Relaxed structures: Fm-3m TiN(100) on Cmcm Fe3Al2Si4(001)

12 cells of TiN(100) on 5 of Fe3Al2Si4(001), with [05-1] along [510]; the film is strained by +1.1% and +0.8% in the plane and −0.1% along its normal. The learned potential PET-MAD placed the film on the substrate, for up to three pairs of terminations. DFT then relaxed up to 6 Å on each side of the interface, with the rest of the substrate held and the rest of the film rigid, and the same atoms of each slab alone.

The strained slab of Fm-3m TiN(100) alone (72 N and 72 Ti atoms), relaxed in r2SCAN+rVV10:
144
Lattice="-9.0516 -6.0519 0 9.0516 -6.0519 0 0 0 24" pbc="T T F"
N -0.004 -11.136 6.712
N -3.021 -8.11 6.712
N -0.004 -8.11 6.712
N 3.013 -8.11 6.712
N -6.038 -5.084 6.712
N -3.021 -5.084 6.712
N -0.004 -5.084 6.712
N 3.013 -5.084 6.712
N 6.031 -5.084 6.712
N -3.021 -2.058 6.712
N -0.004 -2.058 6.712
N 3.013 -2.058 6.712
Ti -1.513 -9.623 6.876
Ti 1.505 -9.623 6.876
Ti -7.547 -6.597 6.876
Ti -4.53 -6.597 6.876
Ti -1.513 -6.597 6.876
Ti 1.505 -6.597 6.876
Ti 4.521 -6.597 6.876
Ti 7.539 -6.597 6.876
Ti -4.529 -3.571 6.876
Ti -1.512 -3.572 6.876
Ti 1.505 -3.571 6.876
Ti 4.522 -3.571 6.876
N -1.512 -9.623 8.842
N 1.505 -9.623 8.842
N -7.547 -6.597 8.842
N -4.53 -6.597 8.842
N -1.513 -6.597 8.842
N 1.505 -6.597 8.842
N 4.522 -6.597 8.842
N 7.539 -6.597 8.842
N -4.53 -3.571 8.842
N -1.513 -3.571 8.842
N 1.505 -3.571 8.842
N 4.522 -3.571 8.842
Ti -0.004 -11.136 8.875
Ti -3.021 -8.11 8.875
Ti -0.004 -8.11 8.876
Ti 3.013 -8.11 8.875
Ti -6.038 -5.083 8.875
Ti -3.021 -5.083 8.876
Ti -0.004 -5.083 8.876
Ti 3.014 -5.084 8.876
Ti 6.03 -5.084 8.876
Ti -3.021 -2.058 8.876
Ti -0.004 -2.058 8.875
Ti 3.013 -2.058 8.876
Ti -1.512 -9.623 10.927
Ti 1.504 -9.623 10.927
Ti -7.546 -6.597 10.927
Ti -4.53 -6.597 10.927
Ti -1.512 -6.597 10.927
Ti 1.504 -6.597 10.927
Ti 4.522 -6.597 10.927
Ti 7.539 -6.597 10.927
Ti -4.53 -3.571 10.927
Ti -1.513 -3.571 10.927
Ti 1.505 -3.571 10.927
Ti 4.522 -3.571 10.927
N -0.004 -11.136 10.979
N -3.021 -8.11 10.979
N -0.004 -8.11 10.979
N 3.013 -8.11 10.979
N -6.039 -5.083 10.979
N -3.021 -5.084 10.979
N -0.004 -5.084 10.979
N 3.013 -5.084 10.979
N 6.03 -5.084 10.979
N -3.021 -2.058 10.98
N -0.004 -2.058 10.979
N 3.013 -2.058 10.979
N -1.511 -9.623 13.041
N 1.506 -9.623 13.041
N -7.545 -6.597 13.041
N -4.528 -6.597 13.041
N -1.511 -6.597 13.041
N 1.506 -6.597 13.041
N 4.523 -6.597 13.041
N 7.54 -6.597 13.041
N -4.528 -3.571 13.041
N -1.511 -3.571 13.041
N 1.506 -3.571 13.041
N 4.523 -3.571 13.041
Ti -0.005 -11.135 13.069
Ti -3.022 -8.109 13.069
Ti -0.005 -8.109 13.069
Ti 3.012 -8.109 13.069
Ti -6.04 -5.083 13.069
Ti -3.022 -5.083 13.069
Ti -0.005 -5.083 13.069
Ti 3.012 -5.083 13.069
Ti 6.029 -5.083 13.069
Ti -3.022 -2.057 13.069
Ti -0.005 -2.057 13.069
Ti 3.012 -2.057 13.069
Ti -1.512 -9.624 15.143
Ti 1.505 -9.624 15.143
Ti -7.547 -6.598 15.143
Ti -4.53 -6.598 15.143
Ti -1.513 -6.598 15.143
Ti 1.505 -6.598 15.143
Ti 4.522 -6.598 15.143
Ti 7.539 -6.598 15.143
Ti -4.53 -3.572 15.143
Ti -1.512 -3.572 15.143
Ti 1.505 -3.572 15.143
Ti 4.522 -3.572 15.143
N -0.002 -11.136 15.163
N -3.019 -8.11 15.163
N -0.002 -8.11 15.163
N 3.015 -8.11 15.163
N -6.037 -5.084 15.163
N -3.019 -5.084 15.163
N -0.002 -5.084 15.163
N 3.015 -5.084 15.163
N 6.032 -5.084 15.163
N -3.019 -2.058 15.163
N -0.002 -2.058 15.163
N 3.015 -2.058 15.163
Ti -0.002 -11.137 17.135
Ti -3.019 -8.111 17.135
Ti -0.002 -8.111 17.135
Ti 3.015 -8.111 17.135
Ti -6.036 -5.085 17.135
Ti -3.019 -5.085 17.135
Ti -0.002 -5.085 17.135
Ti 3.015 -5.085 17.135
Ti 6.032 -5.085 17.135
Ti -3.019 -2.059 17.135
Ti -0.002 -2.059 17.135
Ti 3.015 -2.059 17.135
N -1.509 -9.622 17.307
N 1.508 -9.622 17.307
N -7.543 -6.596 17.307
N -4.526 -6.596 17.307
N -1.509 -6.596 17.307
N 1.508 -6.596 17.307
N 4.526 -6.596 17.307
N 7.543 -6.596 17.307
N -4.526 -3.57 17.307
N -1.509 -3.57 17.307
N 1.508 -3.57 17.307
N 4.526 -3.57 17.307

The interface (30 Al, 45 Fe, 72 N, 60 Si and 72 Ti atoms), relaxed in r2SCAN+rVV10:
279
Lattice="-9.0516 -6.0519 0 9.0516 -6.0519 0 0 0 40.32" pbc="T T F"
Al -7.242 -5.357 6.871
Al -3.621 -5.357 6.871
Al -0.001 -5.357 6.871
Al 3.62 -5.357 6.871
Al 7.24 -5.357 6.871
Fe -3.619 -7.785 7.106
Fe 0.001 -7.785 7.106
Fe 3.622 -7.785 7.106
Fe -1.809 -1.733 7.106
Fe 1.812 -1.733 7.106
Si -1.808 -9.03 7.89
Si 1.812 -9.03 7.89
Si -3.619 -2.978 7.89
Si 0.002 -2.978 7.89
Si 3.623 -2.978 7.89
Si -5.429 -6.628 8.14
Si -1.809 -6.628 8.14
Si 1.812 -6.628 8.14
Si 5.433 -6.628 8.14
Si 0.002 -0.576 8.14
Fe 0 -10.34 8.26
Fe -5.431 -4.288 8.26
Fe -1.81 -4.288 8.26
Fe 1.81 -4.288 8.26
Fe 5.431 -4.288 8.26
Fe -3.625 -7.871 9.458
Fe -0.004 -7.871 9.458
Fe 3.617 -7.871 9.458
Fe -1.814 -1.819 9.458
Fe 1.806 -1.819 9.458
Al -7.242 -5.373 9.607
Al -3.621 -5.373 9.607
Al 0 -5.373 9.607
Al 3.62 -5.373 9.607
Al 7.241 -5.373 9.607
Si 0.001 -9.918 10.537
Si -5.43 -3.866 10.537
Si -1.809 -3.866 10.537
Si 1.811 -3.866 10.537
Si 5.432 -3.866 10.537
Si -5.432 -8.226 10.802
Si -1.811 -8.226 10.802
Si 1.809 -8.226 10.802
Si 5.43 -8.226 10.802
Si -0.001 -2.174 10.802
Al -7.241 -6.748 11.768
Al -3.621 -6.748 11.768
Al 0 -6.748 11.768
Al 3.621 -6.748 11.768
Al 7.241 -6.748 11.768
Fe -1.81 -10.291 11.928
Fe 1.81 -10.291 11.928
Fe -3.621 -4.239 11.928
Fe 0 -4.239 11.928
Fe 3.621 -4.239 11.928
Si 0 -11.548 13.165
Si -3.621 -9.183 13.165
Si 0 -9.183 13.165
Si 3.621 -9.183 13.165
Fe -5.431 -7.832 13.165
Fe -1.81 -7.832 13.165
Fe 1.81 -7.832 13.165
Fe 5.431 -7.832 13.165
Si -5.431 -5.497 13.165
Si -1.81 -5.497 13.165
Si 1.81 -5.497 13.165
Si 5.431 -5.497 13.165
Si -1.81 -3.131 13.165
Si 1.81 -3.131 13.165
Fe 0 -1.78 13.165
Fe -1.81 -10.291 14.402
Fe 1.81 -10.291 14.402
Fe -3.621 -4.239 14.402
Fe 0 -4.239 14.402
Fe 3.621 -4.239 14.402
Al -7.241 -6.748 14.562
Al -3.621 -6.748 14.562
Al 0 -6.748 14.562
Al 3.621 -6.748 14.562
Al 7.241 -6.748 14.562
Si -5.432 -8.25 15.51
Si -1.815 -8.245 15.535
Si 1.813 -8.245 15.535
Si 5.431 -8.25 15.51
Si 0 -2.195 15.489
Si -0.001 -9.927 15.787
Si -5.425 -3.875 15.807
Si -1.805 -3.876 15.79
Si 1.804 -3.876 15.79
Si 5.424 -3.875 15.806
Al -7.238 -5.367 16.756
Al -3.591 -5.37 16.776
Al -0.001 -5.375 16.786
Al 3.589 -5.37 16.777
Al 7.236 -5.367 16.756
Fe -1.804 -1.819 16.83
Fe 1.803 -1.819 16.831
Fe -3.637 -7.875 16.938
Fe -0.001 -7.874 16.94
Fe 3.635 -7.875 16.938
Fe -0.001 -10.341 18.095
Si -1.806 -9.004 18.146
Si 1.804 -9.003 18.147
Si -5.388 -6.62 18.115
Si 5.383 -6.62 18.119
Fe -1.808 -4.294 18.144
Fe 1.804 -4.293 18.145
Si -0.002 -2.966 18.133
Si -0.001 -0.566 18.121
Si -1.763 -6.621 18.22
Si 1.759 -6.62 18.222
Fe -5.419 -4.283 18.159
Fe 5.417 -4.282 18.158
Si -3.629 -2.949 18.163
Si 3.626 -2.95 18.166
Fe -1.845 -1.777 19.181
Fe 1.841 -1.778 19.183
Fe -3.51 -7.851 19.444
Fe -0.003 -7.914 19.446
Fe 3.504 -7.849 19.445
Al -7.173 -5.461 19.652
Al 7.172 -5.463 19.652
Al -3.538 -5.411 19.698
Al 3.532 -5.41 19.703
Al -0.004 -5.429 19.809
Si -0.002 -10.009 20.371
Si -5.325 -3.779 20.475
Si 5.325 -3.783 20.472
Si -1.753 -3.612 20.461
Si 1.745 -3.613 20.463
Si -5.461 -7.655 20.583
Si 5.457 -7.66 20.584
Si -0.003 -1.736 20.572
Si -1.729 -8.283 20.922
Si 1.722 -8.281 20.922
Ti -0.009 -3.857 22.462
N -1.544 -8.428 22.737
N 1.526 -8.428 22.737
Ti -0.009 -6.775 22.949
Ti -2.992 -3.928 22.9
Ti 2.97 -3.93 22.91
Ti -0.01 -10.153 22.973
N -4.512 -8.479 23.042
N 4.492 -8.475 23.044
Ti -6.073 -6.957 23.016
Ti 6.054 -6.957 23.016
Ti -3.144 -6.91 23.03
Ti 3.125 -6.911 23.032
N -7.548 -5.48 22.981
N -4.531 -5.467 23.01
N 4.511 -5.466 23.01
N 7.528 -5.48 22.981
N -1.519 -5.446 22.963
N 1.499 -5.445 22.965
Ti -5.974 -4.032 22.998
Ti 5.953 -4.031 23
Ti -0.009 -0.938 23.038
N -1.524 -2.4 23.057
N 1.505 -2.4 23.058
N -0.01 -9.985 25.02
Ti -1.511 -8.495 24.997
Ti 1.491 -8.495 24.997
N -3.024 -6.968 25.024
N -0.01 -6.958 24.976
N 3.004 -6.968 25.026
Ti -1.491 -5.415 25.041
Ti 1.469 -5.415 25.043
N -3.019 -3.941 25.032
N 2.998 -3.941 25.033
N -3.027 -9.985 25.054
N 3.007 -9.985 25.053
Ti -4.562 -8.508 25.057
Ti 4.543 -8.51 25.056
N -6.048 -6.983 25.073
N 6.028 -6.983 25.074
Ti -7.565 -5.438 25.092
Ti -4.535 -5.438 25.085
Ti 4.516 -5.439 25.086
Ti 7.545 -5.438 25.093
N -0.011 -3.94 25.054
Ti -1.493 -2.479 25.076
Ti 1.472 -2.479 25.076
N -0.01 -0.931 25.079
Ti -3.023 -9.994 27.14
Ti -0.01 -9.973 27.109
Ti 3.003 -9.994 27.14
N -1.519 -8.48 27.135
N 1.498 -8.481 27.135
Ti -3.017 -6.973 27.127
Ti -0.01 -6.969 27.108
Ti 2.997 -6.973 27.128
N -4.537 -8.485 27.174
N 4.516 -8.485 27.174
Ti -6.031 -6.97 27.168
Ti 6.011 -6.97 27.168
N -7.554 -5.46 27.182
N -4.534 -5.459 27.183
N -1.515 -5.457 27.162
N 1.494 -5.457 27.163
N 4.514 -5.459 27.184
N 7.533 -5.459 27.182
Ti -3.018 -3.957 27.166
Ti -0.011 -3.962 27.202
Ti 2.998 -3.957 27.164
N -1.517 -2.439 27.18
N 1.497 -2.438 27.18
Ti -0.01 -0.925 27.161
N -3.026 -9.999 29.243
N -0.009 -9.999 29.243
N 3.008 -9.999 29.243
N -6.043 -6.973 29.243
N -3.026 -6.973 29.243
N -0.009 -6.973 29.243
N 3.008 -6.973 29.243
N 6.026 -6.973 29.243
N -3.026 -3.947 29.243
N -0.009 -3.947 29.243
N 3.008 -3.947 29.243
N -0.009 -0.921 29.243
Ti -4.537 -8.485 29.271
Ti -1.52 -8.485 29.271
Ti 1.497 -8.485 29.271
Ti 4.514 -8.485 29.271
Ti -7.554 -5.459 29.271
Ti -4.537 -5.459 29.271
Ti -1.52 -5.459 29.271
Ti 1.497 -5.459 29.271
Ti 4.515 -5.459 29.271
Ti 7.532 -5.459 29.271
Ti -1.52 -2.433 29.271
Ti 1.497 -2.433 29.271
Ti -3.027 -9.999 31.345
Ti -0.01 -9.999 31.345
Ti 3.007 -9.999 31.345
Ti -6.045 -6.973 31.345
Ti -3.027 -6.973 31.345
Ti -0.01 -6.973 31.345
Ti 3.007 -6.973 31.345
Ti 6.024 -6.973 31.345
Ti -3.027 -3.948 31.345
Ti -0.01 -3.947 31.345
Ti 3.007 -3.947 31.345
Ti -0.01 -0.921 31.345
N -4.534 -8.486 31.365
N -1.517 -8.486 31.365
N 1.5 -8.486 31.365
N 4.518 -8.486 31.365
N -7.551 -5.46 31.365
N -4.534 -5.46 31.365
N -1.517 -5.46 31.365
N 1.5 -5.46 31.365
N 4.518 -5.46 31.365
N 7.535 -5.46 31.365
N -1.517 -2.434 31.365
N 1.5 -2.434 31.365
Ti -4.534 -8.487 33.337
Ti -1.517 -8.487 33.337
Ti 1.5 -8.487 33.337
Ti 4.518 -8.487 33.337
Ti -7.551 -5.461 33.337
Ti -4.534 -5.461 33.337
Ti -1.517 -5.461 33.337
Ti 1.5 -5.461 33.337
Ti 4.518 -5.461 33.337
Ti 7.535 -5.461 33.337
Ti -1.517 -2.435 33.337
Ti 1.5 -2.435 33.337
N -3.024 -9.998 33.509
N -0.007 -9.998 33.509
N 3.011 -9.998 33.509
N -6.041 -6.972 33.509
N -3.024 -6.972 33.509
N -0.007 -6.972 33.509
N 3.011 -6.972 33.509
N 6.028 -6.972 33.509
N -3.024 -3.946 33.509
N -0.007 -3.946 33.509
N 3.011 -3.946 33.509
N -0.007 -0.92 33.509

The interface (30 Al, 45 Fe, 72 N, 60 Si and 72 Ti atoms), relaxed in r2SCAN+rVV10:
279
Lattice="-9.0516 -6.0519 0 9.0516 -6.0519 0 0 0 40.32" pbc="T T F"
Si 0.017 -9.725 6.683
Si -5.414 -3.673 6.683
Si -1.793 -3.673 6.683
Si 1.828 -3.673 6.683
Si 5.448 -3.673 6.683
Al -7.237 -5.373 7.365
Al -3.617 -5.373 7.365
Al 0.004 -5.373 7.365
Al 3.624 -5.373 7.365
Al 7.245 -5.373 7.365
Fe -3.62 -7.814 7.827
Fe 0.001 -7.814 7.827
Fe 3.621 -7.814 7.827
Fe -1.81 -1.762 7.827
Fe 1.811 -1.762 7.827
Si -1.811 -8.986 8.791
Si 1.809 -8.986 8.791
Si -5.431 -6.6 8.821
Si -1.811 -6.6 8.821
Si 1.81 -6.6 8.821
Si 5.431 -6.6 8.821
Si -3.622 -2.934 8.791
Si -0.001 -2.934 8.791
Si 3.62 -2.934 8.791
Si 0 -0.548 8.821
Fe -0.002 -10.333 8.957
Fe -5.433 -4.281 8.957
Fe -1.813 -4.281 8.957
Fe 1.808 -4.281 8.957
Fe 5.429 -4.281 8.957
Fe -3.623 -7.875 10.198
Fe -0.002 -7.875 10.198
Fe 3.619 -7.875 10.198
Fe -1.812 -1.823 10.198
Fe 1.808 -1.823 10.198
Al -7.242 -5.379 10.288
Al -3.622 -5.379 10.288
Al -0.001 -5.379 10.288
Al 3.619 -5.379 10.288
Al 7.24 -5.379 10.288
Si 0.001 -9.94 11.273
Si -5.43 -3.888 11.273
Si -1.81 -3.888 11.273
Si 1.811 -3.888 11.273
Si 5.432 -3.888 11.273
Si -5.431 -8.238 11.541
Si -1.811 -8.238 11.541
Si 1.81 -8.238 11.541
Si 5.43 -8.238 11.541
Si 0 -2.186 11.541
Al -7.241 -6.748 12.499
Al -3.621 -6.748 12.499
Al 0 -6.748 12.499
Al 3.621 -6.748 12.499
Al 7.241 -6.748 12.499
Fe -1.81 -10.291 12.659
Fe 1.81 -10.291 12.659
Fe -3.621 -4.239 12.659
Fe 0 -4.239 12.659
Fe 3.621 -4.239 12.659
Si 0 -11.548 13.896
Si -3.621 -9.183 13.896
Si 0 -9.183 13.896
Si 3.621 -9.183 13.896
Fe -5.431 -7.832 13.896
Fe -1.81 -7.832 13.896
Fe 1.81 -7.832 13.896
Fe 5.431 -7.832 13.896
Si -5.431 -5.497 13.896
Si -1.81 -5.497 13.896
Si 1.81 -5.497 13.896
Si 5.431 -5.497 13.896
Si -1.81 -3.131 13.896
Si 1.81 -3.131 13.896
Fe 0 -1.78 13.896
Fe -1.81 -10.291 15.133
Fe 1.81 -10.291 15.133
Fe -3.621 -4.239 15.133
Fe 0 -4.239 15.133
Fe 3.621 -4.239 15.133
Al -7.241 -6.748 15.293
Al -3.621 -6.748 15.293
Al 0 -6.748 15.293
Al 3.621 -6.748 15.293
Al 7.241 -6.748 15.293
Si -5.431 -8.251 16.25
Si -0.001 -2.199 16.25
Si -1.816 -8.246 16.251
Si 1.81 -8.233 16.259
Si 5.435 -8.247 16.251
Si 0.003 -9.907 16.549
Si -5.436 -3.855 16.549
Si 1.81 -3.886 16.539
Si -1.81 -3.876 16.563
Si 5.43 -3.876 16.562
Al -7.243 -5.365 17.497
Al -3.646 -5.365 17.516
Al 7.264 -5.365 17.516
Fe -3.625 -7.859 17.605
Fe -0.015 -7.855 17.602
Fe 3.634 -7.856 17.602
Al -0.002 -5.382 17.556
Al 3.621 -5.382 17.556
Fe -1.808 -1.808 17.605
Fe 1.81 -1.811 17.588
Fe 1.81 -4.24 18.833
Fe 0.049 -10.279 18.872
Si 1.808 -8.836 18.924
Fe -5.485 -4.228 18.872
Fe -1.879 -4.242 18.884
Fe 5.497 -4.242 18.884
Si -1.782 -8.917 18.952
Si -5.451 -6.6 18.952
Si -1.862 -6.555 19.038
Si 5.48 -6.556 19.036
Si -3.652 -2.866 18.952
Si -0.03 -2.934 18.991
Si 3.649 -2.933 18.989
Si 0.015 -0.549 18.952
Si 1.808 -6.498 19.237
Fe -3.644 -7.81 20.015
Fe -0.027 -7.765 20.028
Fe 3.644 -7.765 20.027
Fe -1.79 -1.759 20.015
Fe 1.808 -1.752 19.957
Al -7.245 -5.381 20.365
Al -3.769 -5.382 20.4
Al 7.383 -5.383 20.4
Al -0.175 -5.338 20.519
Al 3.793 -5.338 20.516
Si 1.809 -3.672 20.993
Si 0.12 -9.6 21.247
Si 3.49 -9.599 21.247
Si -3.304 -9.606 21.253
Si -2.136 -3.554 21.253
Ti -4.29 -7.77 23.049
Ti -1.161 -1.719 23.048
N 0.286 -9.393 23.059
N 3.315 -9.393 23.059
N -2.742 -9.345 23.074
Ti -1.234 -7.702 23.058
Ti 1.8 -7.691 23.071
Ti 4.834 -7.702 23.057
N -5.722 -6.329 23.111
N -2.67 -6.311 23.132
N 0.324 -6.294 23.134
N 3.275 -6.295 23.135
N 6.271 -6.311 23.131
Ti -7.25 -4.937 23.146
N -2.708 -3.292 23.075
Ti 1.8 -1.788 23.051
N 0.273 -0.278 23.111
Ti -1.311 -10.944 23.16
Ti -4.138 -4.891 23.16
Ti -1.1 -4.83 23.238
Ti 1.799 -4.797 23.221
Ti 4.7 -4.83 23.237
N 0.279 -3.231 23.231
N 3.322 -3.232 23.231
Ti 0.282 -9.355 25.13
Ti 3.319 -9.355 25.129
N -1.208 -7.832 25.147
N 1.8 -7.841 25.148
N 4.809 -7.831 25.147
N 1.801 -10.854 25.188
N -1.23 -10.846 25.2
Ti -2.742 -9.321 25.167
N -4.225 -7.814 25.173
Ti -5.738 -6.315 25.222
Ti -2.72 -6.312 25.221
Ti 0.294 -6.324 25.234
Ti 3.306 -6.324 25.233
Ti 6.32 -6.312 25.221
N -4.222 -4.793 25.201
N -1.206 -4.785 25.245
N 4.806 -4.785 25.245
Ti -2.71 -3.268 25.167
Ti 0.3 -3.243 25.238
Ti 3.3 -3.244 25.238
N -1.226 -1.762 25.174
N 1.8 -1.754 25.186
Ti 0.287 -0.263 25.222
N 1.8 -4.784 25.252
Ti -1.217 -10.831 27.289
Ti 1.8 -10.828 27.282
N -2.726 -9.323 27.308
N 0.29 -9.326 27.294
N 3.311 -9.326 27.293
Ti -4.222 -7.813 27.311
Ti -1.208 -7.827 27.29
Ti 1.8 -7.832 27.283
Ti 4.809 -7.827 27.29
N -5.741 -6.301 27.327
N -2.723 -6.306 27.327
N 0.293 -6.309 27.332
N 3.307 -6.309 27.332
N 6.324 -6.306 27.327
Ti -4.233 -4.779 27.289
Ti -1.219 -4.785 27.306
Ti 1.8 -4.788 27.321
Ti 4.819 -4.786 27.306
N -2.725 -3.271 27.308
N 0.291 -3.27 27.339
N 3.31 -3.27 27.339
Ti -1.229 -1.761 27.311
Ti 1.8 -1.756 27.319
N 0.29 -0.25 27.327
N -1.215 -10.84 29.392
N 1.802 -10.84 29.392
Ti -2.726 -9.327 29.42
Ti 0.291 -9.327 29.42
Ti 3.308 -9.327 29.42
N -4.232 -7.814 29.392
N -1.215 -7.814 29.392
N 1.802 -7.814 29.392
N 4.819 -7.814 29.392
Ti -5.744 -6.301 29.42
Ti -2.726 -6.301 29.42
Ti 0.291 -6.301 29.42
Ti 3.308 -6.301 29.42
Ti 6.325 -6.301 29.42
N -4.232 -4.788 29.392
N -1.215 -4.788 29.392
N 1.802 -4.788 29.392
N 4.819 -4.788 29.392
Ti -2.726 -3.275 29.42
Ti 0.291 -3.275 29.42
Ti 3.308 -3.275 29.42
N -1.215 -1.763 29.392
N 1.802 -1.763 29.392
Ti 0.291 -0.249 29.42
Ti -1.217 -10.841 31.494
Ti 1.801 -10.841 31.494
N -2.723 -9.328 31.514
N 0.294 -9.328 31.514
N 3.311 -9.328 31.514
Ti -4.234 -7.815 31.494
Ti -1.217 -7.815 31.494
Ti 1.801 -7.815 31.494
Ti 4.818 -7.815 31.494
N -5.741 -6.302 31.514
N -2.723 -6.302 31.514
N 0.294 -6.302 31.514
N 3.311 -6.302 31.514
N 6.328 -6.302 31.514
Ti -4.234 -4.789 31.494
Ti -1.217 -4.789 31.494
Ti 1.801 -4.789 31.494
Ti 4.818 -4.789 31.494
N -2.723 -3.276 31.514
N 0.294 -3.276 31.514
N 3.311 -3.276 31.514
Ti -1.217 -1.763 31.494
Ti 1.801 -1.763 31.494
N 0.294 -0.25 31.514
Ti -2.723 -9.329 33.486
Ti 0.294 -9.329 33.486
Ti 3.311 -9.329 33.486
Ti -5.74 -6.303 33.486
Ti -2.723 -6.303 33.486
Ti 0.294 -6.303 33.486
Ti 3.311 -6.303 33.486
Ti 6.328 -6.303 33.486
Ti -2.723 -3.277 33.486
Ti 0.294 -3.277 33.486
Ti 3.311 -3.277 33.486
Ti 0.294 -0.251 33.486
N -1.213 -10.84 33.658
N 1.804 -10.84 33.658
N -4.23 -7.814 33.658
N -1.213 -7.814 33.658
N 1.804 -7.814 33.658
N 4.821 -7.814 33.658
N -4.23 -4.788 33.658
N -1.213 -4.788 33.658
N 1.804 -4.788 33.658
N 4.821 -4.788 33.658
N -1.213 -1.762 33.658
N 1.804 -1.762 33.658
